Relaxed structures from a DFT study of atomic Cl adsorbed on Si(111), with one OH on each top Si atom

They can include metastable forms and reference structures, such as a clean host or a free molecule. Learned potentials proposed many of the starting structures, and made any amorphous part.

A slab (ClH18O9Si54, net moment 1 μB), relaxed in r2SCAN+rVV10 with the first 27 atoms held:
82
Lattice="11.531 0 0 -5.7655 9.9862 0 0 0 28" pbc="T T F"
H 1.922 1.11 5
H 5.765 1.11 5
H 9.609 1.11 5
H 0 4.439 5
H 3.844 4.439 5
H 7.687 4.439 5
H -1.922 7.768 5
H 1.922 7.768 5
H 5.765 7.768 5
Si 1.922 1.11 6.495
Si 5.766 1.11 6.495
Si 9.609 1.11 6.495
Si 0 4.438 6.495
Si 3.844 4.438 6.495
Si 7.687 4.438 6.495
Si -1.922 7.767 6.495
Si 1.922 7.767 6.495
Si 5.766 7.767 6.495
Si 0 0 7.28
Si 3.844 0 7.28
Si 7.687 0 7.28
Si -1.922 3.329 7.28
Si 1.922 3.329 7.28
Si 5.766 3.329 7.28
Si -3.844 6.657 7.28
Si 0 6.657 7.28
Si 3.844 6.657 7.28
Si 3.858 0.008 9.616
Si 7.689 0.001 9.628
Si 11.52 0.008 9.616
Si -1.91 3.329 9.634
Si 1.924 3.334 9.637
Si 5.758 3.329 9.633
Si 7.689 6.636 9.609
Si 0.012 6.654 9.638
Si 3.835 6.654 9.638
Si -3.843 8.868 10.317
Si 0.01 2.216 10.444
Si 3.836 2.216 10.444
Si 7.689 2.224 10.411
Si -1.918 5.553 10.427
Si 5.764 5.552 10.427
Si 0.003 8.877 10.429
Si 3.843 8.877 10.428
Si 1.923 5.542 10.48
Si -3.84 8.837 12.617
Si 0.029 2.204 12.801
Si 3.824 2.204 12.801
Si 7.692 2.209 12.754
Si -1.921 5.547 12.777
Si 5.775 5.545 12.777
Si 0.002 8.868 12.78
Si 3.85 8.867 12.78
Si 1.927 5.522 12.854
Si -1.955 7.774 13.544
Si 5.808 7.772 13.543
Si 1.927 0.984 13.554
Si 5.767 1.1 13.569
Si 9.618 1.099 13.569
Si -0.037 4.424 13.626
Si 3.891 4.423 13.627
Si 7.694 4.413 13.569
Si 1.926 7.757 13.604
O 1.923 0.548 15.145
O 5.789 0.998 15.219
O 9.589 0.996 15.219
O 7.691 4.231 15.209
O -0.29 4.448 15.234
O 4.138 4.448 15.236
O 1.923 7.714 15.246
O -2.106 7.798 15.183
O 5.95 7.795 15.184
H -2.418 8.632 15.561
H 6.241 8.635 15.565
H 5.711 1.82 15.717
H 9.652 1.819 15.717
H 1.904 8.542 15.736
H 1.922 1.324 15.782
H 0.417 4.047 15.807
H 3.43 4.048 15.808
H 7.69 5.023 15.758
Cl 1.924 3.055 16.659

A slab (ClH18O9Si54, net moment 1 μB), relaxed in r2SCAN+rVV10 with the first 27 atoms held:
82
Lattice="11.531 0 0 -5.7655 9.9862 0 0 0 28" pbc="T T F"
H 1.922 1.11 5
H 5.765 1.11 5
H 9.609 1.11 5
H 0 4.439 5
H 3.844 4.439 5
H 7.687 4.439 5
H -1.922 7.768 5
H 1.922 7.768 5
H 5.765 7.768 5
Si 1.922 1.11 6.495
Si 5.766 1.11 6.495
Si 9.609 1.11 6.495
Si 0 4.438 6.495
Si 3.844 4.438 6.495
Si 7.687 4.438 6.495
Si -1.922 7.767 6.495
Si 1.922 7.767 6.495
Si 5.766 7.767 6.495
Si 0 0 7.28
Si 3.844 0 7.28
Si 7.687 0 7.28
Si -1.922 3.329 7.28
Si 1.922 3.329 7.28
Si 5.766 3.329 7.28
Si -3.844 6.657 7.28
Si 0 6.657 7.28
Si 3.844 6.657 7.28
Si 3.843 0.008 9.633
Si 11.522 0.006 9.622
Si -1.907 3.324 9.633
Si 1.925 3.333 9.639
Si 5.762 3.315 9.62
Si -3.836 6.651 9.606
Si 0.013 6.661 9.632
Si 3.833 6.656 9.631
Si 1.919 9.984 9.631
Si 7.691 2.222 10.414
Si 5.771 5.541 10.367
Si -1.915 5.553 10.404
Si -3.856 8.869 10.379
Si -0.006 8.879 10.438
Si 3.842 8.877 10.428
Si 0.013 2.214 10.454
Si 3.841 2.225 10.457
Si 1.92 5.545 10.469
Si 5.802 5.529 12.687
Si -1.907 5.554 12.743
Si -3.867 8.846 12.706
Si 0.039 2.204 12.815
Si 3.842 2.235 12.82
Si 7.702 2.211 12.758
Si 1.924 5.532 12.839
Si -0.014 8.871 12.794
Si 3.847 8.864 12.779
Si 7.718 4.429 13.541
Si 5.771 7.713 13.549
Si 1.955 1.022 13.595
Si 5.777 1.104 13.578
Si 9.626 1.096 13.578
Si -0.036 4.431 13.615
Si 3.913 4.482 13.59
Si -1.965 7.762 13.564
Si 1.918 7.765 13.598
O 2.037 0.676 15.191
O 5.822 0.974 15.226
O 9.561 1.001 15.223
O 7.731 4.337 15.189
O -0.313 4.472 15.222
O 4.197 4.694 15.19
O 5.84 7.608 15.19
O -2.111 7.711 15.205
O 1.952 7.714 15.243
H 5.29 6.92 15.59
H -2.522 8.483 15.617
H 9.712 1.808 15.728
H 8.132 5.068 15.673
H 1.855 8.539 15.73
H 2.042 1.465 15.8
H 5.75 1.78 15.75
H 0.424 4.135 15.8
H 3.51 4.296 15.795
Cl 2.03 3.274 16.614

A slab (ClH18O9Si54, net moment 1 μB), relaxed in r2SCAN+rVV10 with the first 27 atoms held:
82
Lattice="11.531 0 0 -5.7655 9.9862 0 0 0 28" pbc="T T F"
H 1.922 1.11 5
H 5.765 1.11 5
H 9.609 1.11 5
H 0 4.439 5
H 3.844 4.439 5
H 7.687 4.439 5
H -1.922 7.768 5
H 1.922 7.768 5
H 5.765 7.768 5
Si 1.922 1.11 6.495
Si 5.766 1.11 6.495
Si 9.609 1.11 6.495
Si 0 4.438 6.495
Si 3.844 4.438 6.495
Si 7.687 4.438 6.495
Si -1.922 7.767 6.495
Si 1.922 7.767 6.495
Si 5.766 7.767 6.495
Si 0 0 7.28
Si 3.844 0 7.28
Si 7.687 0 7.28
Si -1.922 3.329 7.28
Si 1.922 3.329 7.28
Si 5.766 3.329 7.28
Si -3.844 6.657 7.28
Si 0 6.657 7.28
Si 3.844 6.657 7.28
Si 3.853 0.028 9.634
Si 11.519 0.004 9.627
Si 1.917 3.327 9.646
Si 5.754 3.337 9.633
Si 9.609 3.315 9.621
Si -3.841 6.658 9.595
Si 0.026 6.651 9.64
Si 3.847 6.658 9.635
Si 1.921 9.979 9.628
Si -1.925 5.545 10.35
Si -3.838 8.874 10.343
Si -0.005 2.216 10.439
Si 7.675 2.216 10.393
Si 5.776 5.558 10.408
Si -0.005 8.875 10.415
Si 3.84 8.874 10.434
Si 3.839 2.246 10.478
Si 1.95 5.534 10.472
Si 7.662 2.171 12.735
Si -2.013 5.519 12.672
Si 5.765 5.542 12.743
Si -3.868 8.792 12.659
Si -0.011 2.192 12.803
Si -0.024 8.835 12.767
Si 3.831 8.848 12.796
Si 3.821 2.159 12.859
Si 1.89 5.535 12.852
Si 1.884 0.961 13.524
Si -0.116 4.45 13.487
Si 7.639 4.374 13.514
Si -1.961 7.704 13.495
Si 5.767 7.736 13.545
Si 5.768 1.054 13.572
Si 9.579 1.085 13.551
Si 1.901 7.759 13.597
Si 3.218 4.052 14.141
O 1.865 0.627 15.162
O 5.84 0.941 15.235
O 9.518 1.02 15.216
O 7.775 4.248 15.172
O -0.215 4.502 15.176
O -1.972 7.509 15.156
O 5.95 7.789 15.195
O 2.184 3.356 15.251
O 1.862 7.71 15.255
H 1.399 3.872 15.524
Cl 4.589 4.873 15.502
H -0.562 5.332 15.527
H 6.279 8.636 15.524
H 1.95 1.451 15.668
H 5.983 1.773 15.701
H 9.413 1.871 15.656
H 7.624 5.063 15.663
H -2.014 8.323 15.671
H 1.978 8.554 15.706
